Relaxed point defects in MgCO3 (R-3c)

Each is one defect in a periodic cell, named by the atoms that it adds and removes. Nearby atoms may have rearranged, and its site needn't be the most stable one. Unless it was free, the lattice is the bulk crystal's, which may come from another functional.

One interstitial H atom (C22HMg22O66, charge +1), loosely relaxed in HSE06:
111
Lattice="-2.3131 -1.3355 9.9011 -9.2523 2.6709 -4.9505 2.3131 -9.3482 -4.9505" pbc="T T T"
Mg -6.986 -3.898 -7.395
H -5.748 -6.024 -7.316
O -5.73 -6.636 -6.386
O -2.981 -7.792 -6.197
C -7.072 -6.686 -6.187
C -2.342 -6.678 -6.191
O -7.654 -5.574 -6.173
O -5.275 -3.802 -6.187
O -7.99 -2.663 -6.151
Mg -4.584 -5.292 -4.875
Mg -6.945 -1.345 -4.945
O 0.665 -9.129 -3.674
C -4.625 -8.004 -3.734
O -1.265 -8.021 -3.703
C 0.014 -8.02 -3.689
O -3.975 -6.897 -3.735
O 0.657 -6.909 -3.689
O -6.306 -5.134 -3.74
O -1.669 -5.12 -3.706
O -8.228 -4.02 -3.691
C -6.947 -4.019 -3.713
O -3.582 -3.992 -3.686
C -2.299 -4.003 -3.695
O -6.303 -2.912 -3.71
O -8.611 -1.106 -3.697
O -3.968 -1.127 -3.713
O -5.893 -0.031 -3.747
O -8.612 1.115 -3.684
Mg -6.945 -6.681 -2.465
Mg -2.312 -6.68 -2.47
Mg -4.631 -2.672 -2.464
Mg -6.885 1.208 -2.517
O -5.265 -6.465 -1.255
O -1.027 -9.363 -1.225
O -2.943 -8.247 -1.244
O -0.656 -6.45 -1.214
O -7.977 -5.372 -1.176
C -4.628 -5.351 -1.244
O -3.348 -5.349 -1.233
C -0.024 -5.337 -1.21
O -5.275 -4.243 -1.248
O -0.661 -4.229 -1.219
O -7.59 -2.442 -1.234
O -2.969 -2.449 -1.226
O -1.043 -1.351 -1.229
C -6.951 -1.333 -1.232
O -5.671 -1.326 -1.242
C -2.327 -1.342 -1.227
O -7.595 -0.22 -1.225
O -2.961 -0.227 -1.223
O -9.936 1.547 -1.151
Mg -4.586 -8.022 -0.028
Mg -6.938 -3.983 -0.026
Mg -2.328 -4.01 0.009
Mg -9.256 -0.043 0.049
Mg -4.628 0.001 0.007
Mg -0.031 -0.042 -0.025
Mg -0.064 -8.007 0.055
O -6.249 -7.793 1.234
O -3.609 -6.673 1.247
O -6.262 -5.566 1.178
O -8.602 -3.792 1.237
O -3.99 -3.778 1.246
C -9.246 -2.68 1.249
O -5.92 -2.679 1.237
C -4.639 -2.674 1.238
O -4.003 -1.56 1.233
O -6.308 0.231 1.24
O -8.222 1.364 1.183
O 0.63 -9.568 1.268
O -1.694 -7.79 1.27
C -6.846 -6.677 1.255
C -2.328 -6.675 1.258
O -1.681 -5.569 1.256
O -1.285 -2.669 1.259
C -0.004 -2.672 1.258
O -8.606 -1.571 1.257
O -8.16 -6.713 1.451
Mg -2.324 -9.356 2.495
Mg -4.59 -5.327 2.495
Mg -0.009 -5.349 2.488
Mg -2.371 -1.365 2.463
Mg -6.936 -1.341 2.483
O -3.376 -8.01 3.724
O -5.306 -6.905 3.701
O -0.641 -6.915 3.73
O -2.945 -5.126 3.732
C -6.942 -4.021 3.716
O -5.662 -4.025 3.717
C -2.308 -4.013 3.731
O -1.026 -4.01 3.735
O -7.59 -2.918 3.713
O -2.956 -2.907 3.724
O -9.895 -1.107 3.731
O -5.266 -1.121 3.714
C -9.253 0.002 3.727
O -7.972 0.005 3.702
C -4.622 -0.014 3.715
O -0.656 -9.135 3.758
C -0.008 -8.027 3.75
O -9.895 1.115 3.752
Mg -2.318 -6.686 4.961
Mg -4.616 -2.68 4.962
O -1.274 -5.357 6.209
O -3.965 -4.235 6.2
O -1.67 -2.442 6.217
C -6.92 -1.356 6.173
O -3.599 -1.339 6.204
C -2.319 -1.335 6.213
O -6.294 -0.24 6.183
Mg -2.312 -4.009 7.443

One interstitial H atom (C22HMg22O66, atomic moments summing to 0.8 μB), relaxed in HSE06:
111
Lattice="-2.3131 -1.3355 9.9011 -9.2523 2.6709 -4.9505 2.3131 -9.3482 -4.9505" pbc="T T T"
Mg -6.92 -4.011 -7.421
O -2.953 -7.799 -6.185
C -6.949 -6.693 -6.189
O -5.666 -6.704 -6.191
C -2.311 -6.689 -6.185
O -7.585 -5.581 -6.186
O -5.247 -3.85 -6.227
O -7.98 -2.686 -6.185
Mg -4.637 -5.381 -4.967
Mg -6.961 -1.328 -4.97
H -4.631 -2.684 -4.808
O 0.637 -9.13 -3.712
C -4.632 -8.028 -3.708
O -1.283 -8.016 -3.708
C 0 -8.017 -3.708
O -3.988 -6.918 -3.712
O 0.641 -6.908 -3.707
O -6.297 -5.126 -3.71
O -1.688 -5.122 -3.71
O -8.216 -4.012 -3.713
C -6.936 -4.018 -3.71
O -3.611 -4.015 -3.701
C -2.323 -4.011 -3.708
O -6.295 -2.9 -3.703
O -8.616 -1.121 -3.715
O -3.986 -1.133 -3.7
O -5.915 -0.02 -3.708
O -8.613 1.098 -3.712
Mg -6.943 -6.688 -2.472
Mg -2.322 -6.689 -2.471
Mg -6.942 1.324 -2.473
Mg -4.631 -2.682 -2.399
O -1.039 -9.357 -1.236
O -2.961 -8.244 -1.231
O -5.269 -6.468 -1.238
O -0.652 -6.464 -1.235
C -4.631 -5.357 -1.231
C -0.009 -5.355 -1.237
O -7.974 -5.348 -1.242
O -3.349 -5.349 -1.235
O -5.276 -4.247 -1.224
O -0.648 -4.243 -1.239
O -7.577 -2.456 -1.238
O -2.952 -2.457 -1.219
C -6.943 -1.343 -1.232
O -5.66 -1.337 -1.222
C -2.315 -1.343 -1.229
O -1.034 -1.343 -1.235
O -7.585 -0.234 -1.236
O -2.96 -0.236 -1.232
O -9.905 1.546 -1.237
Mg -4.632 -8.027 0.004
Mg -0.005 -8.023 -0.001
Mg -6.949 -4.021 0.014
Mg -2.313 -4.022 0.011
Mg -9.258 -0.01 0.001
Mg -4.63 -0.004 0.016
Mg -0.002 -0.006 0.003
O 0.638 -9.581 1.239
O -6.3 -7.804 1.242
O -1.677 -7.799 1.24
O -8.222 -6.692 1.232
C -6.941 -6.691 1.233
O -3.6 -6.687 1.244
C -2.319 -6.688 1.242
O -6.297 -5.584 1.223
O -1.673 -5.58 1.241
O -8.625 -3.791 1.223
O -3.984 -3.788 1.236
C -9.262 -2.68 1.232
O -5.91 -2.68 1.227
C -4.629 -2.68 1.237
O -1.286 -2.68 1.239
C -0.005 -2.681 1.239
O -8.62 -1.57 1.23
O -3.988 -1.568 1.245
O -6.306 0.209 1.247
O -8.227 1.325 1.24
Mg -2.314 -9.359 2.479
Mg -0.001 -5.352 2.478
Mg -4.646 -5.338 2.48
Mg -6.949 -1.37 2.481
Mg -2.317 -1.343 2.474
O -0.645 -9.132 3.715
O -3.342 -8.027 3.717
C -0.004 -8.021 3.711
O -5.264 -6.914 3.718
O -0.646 -6.911 3.71
O -2.952 -5.127 3.715
O -5.624 -3.97 3.677
C -2.308 -4.02 3.712
O -1.025 -4.022 3.712
O -7.643 -2.9 3.675
O -2.941 -2.904 3.71
O -9.91 -1.11 3.708
O -5.274 -1.117 3.719
C -9.26 -0.004 3.711
O -7.979 -0.011 3.716
C -4.635 -0.007 3.717
O -9.899 1.108 3.713
C -6.943 -4.019 3.884
Mg -4.603 -2.675 4.933
Mg -2.316 -6.687 4.951
O -1.293 -5.35 6.19
O -3.996 -4.238 6.194
O -1.678 -2.453 6.188
C -6.948 -1.356 6.194
O -3.6 -1.343 6.188
C -2.317 -1.342 6.189
O -6.303 -0.25 6.194
Mg -2.319 -4.014 7.425

One interstitial H atom (C22HMg22O66, charge -1), loosely relaxed in HSE06:
111
Lattice="-2.3131 -1.3355 9.9011 -9.2523 2.6709 -4.9505 2.3131 -9.3482 -4.9505" pbc="T T T"
Mg -6.838 -3.977 -7.388
O -2.947 -7.807 -6.182
C -6.953 -6.697 -6.192
O -5.671 -6.713 -6.196
C -2.306 -6.693 -6.18
O -7.59 -5.588 -6.19
O -5.232 -3.874 -6.246
O -7.988 -2.687 -6.183
Mg -4.66 -5.327 -4.996
Mg -6.9 -1.335 -4.999
H -4.631 -2.683 -4.784
O 0.646 -9.136 -3.707
C -4.635 -8.033 -3.711
O -1.271 -8.016 -3.703
C 0.014 -8.017 -3.701
O -3.994 -6.921 -3.724
O 0.661 -6.914 -3.701
O -6.316 -5.128 -3.7
O -1.65 -5.142 -3.71
O -8.25 -4.035 -3.721
C -6.966 -4.023 -3.69
C -2.305 -4.038 -3.679
O -8.604 -1.117 -3.729
C -9.247 -0.009 -3.72
O -5.903 -0.005 -3.693
O -8.611 1.104 -3.715
O -3.582 -4.066 -3.624
O -6.349 -2.904 -3.635
O -3.959 -1.083 -3.625
Mg -6.945 -6.69 -2.488
Mg -2.324 -6.691 -2.481
Mg -6.938 1.329 -2.474
Mg -4.632 -2.681 -2.438
O -5.268 -6.472 -1.258
O -7.976 -5.347 -1.26
O -1.041 -9.355 -1.237
O -2.961 -8.238 -1.235
O -0.66 -6.466 -1.239
C -4.629 -5.361 -1.236
O -3.347 -5.365 -1.216
C -0.013 -5.357 -1.237
O -5.268 -4.25 -1.235
O -0.657 -4.244 -1.237
O -7.584 -2.449 -1.236
O -2.957 -2.448 -1.212
C -6.943 -1.34 -1.235
O -5.661 -1.336 -1.231
C -2.314 -1.339 -1.22
O -1.032 -1.343 -1.234
O -7.584 -0.228 -1.239
O -2.951 -0.226 -1.21
O -9.911 1.539 -1.238
Mg -4.634 -8.017 0.003
Mg -0.014 -8.023 -0.01
Mg -6.944 -4.015 0.003
Mg -2.317 -4.023 0.012
Mg -9.255 -0.012 -0.002
Mg -4.632 -0.007 0.025
Mg -0.002 -0.002 0.003
O 0.623 -9.588 1.23
O -6.3 -7.808 1.242
O -1.692 -7.794 1.236
O -8.221 -6.69 1.211
C -6.939 -6.692 1.208
C -2.333 -6.68 1.247
O -6.29 -5.593 1.16
O -1.677 -5.575 1.241
O -8.636 -3.788 1.161
O -3.98 -3.78 1.223
C -9.264 -2.677 1.208
O -5.9 -2.664 1.17
C -4.625 -2.673 1.218
O -1.279 -2.683 1.235
O -8.624 -1.567 1.217
O -8.233 1.322 1.233
O -3.612 -6.672 1.258
O -3.98 -1.559 1.253
O -6.31 0.204 1.254
Mg -2.317 -9.359 2.471
Mg 0.003 -5.35 2.462
Mg -4.713 -5.285 2.516
Mg -6.963 -1.452 2.515
Mg -2.318 -1.347 2.477
O -0.645 -9.135 3.706
O -3.335 -8.034 3.721
C -0.005 -8.022 3.697
O -5.258 -6.923 3.726
O -0.65 -6.914 3.691
O -2.944 -5.128 3.716
C -2.301 -4.023 3.71
O -1.015 -4.026 3.706
O -5.61 -3.949 3.659
O -7.671 -2.902 3.654
O -2.928 -2.905 3.712
O -9.916 -1.097 3.708
O -5.277 -1.112 3.727
C -9.263 0.006 3.708
O -7.984 0 3.713
C -4.639 -0.006 3.717
O -9.903 1.121 3.707
C -6.942 -4.019 4.041
Mg -4.643 -2.729 4.906
Mg -2.306 -6.692 4.952
O -1.298 -5.346 6.191
O -3.99 -4.255 6.216
O -1.68 -2.46 6.186
O -3.61 -1.358 6.178
C -2.329 -1.353 6.181
C -6.934 -1.326 6.221
O -6.303 -0.207 6.193
Mg -2.317 -4.019 7.428
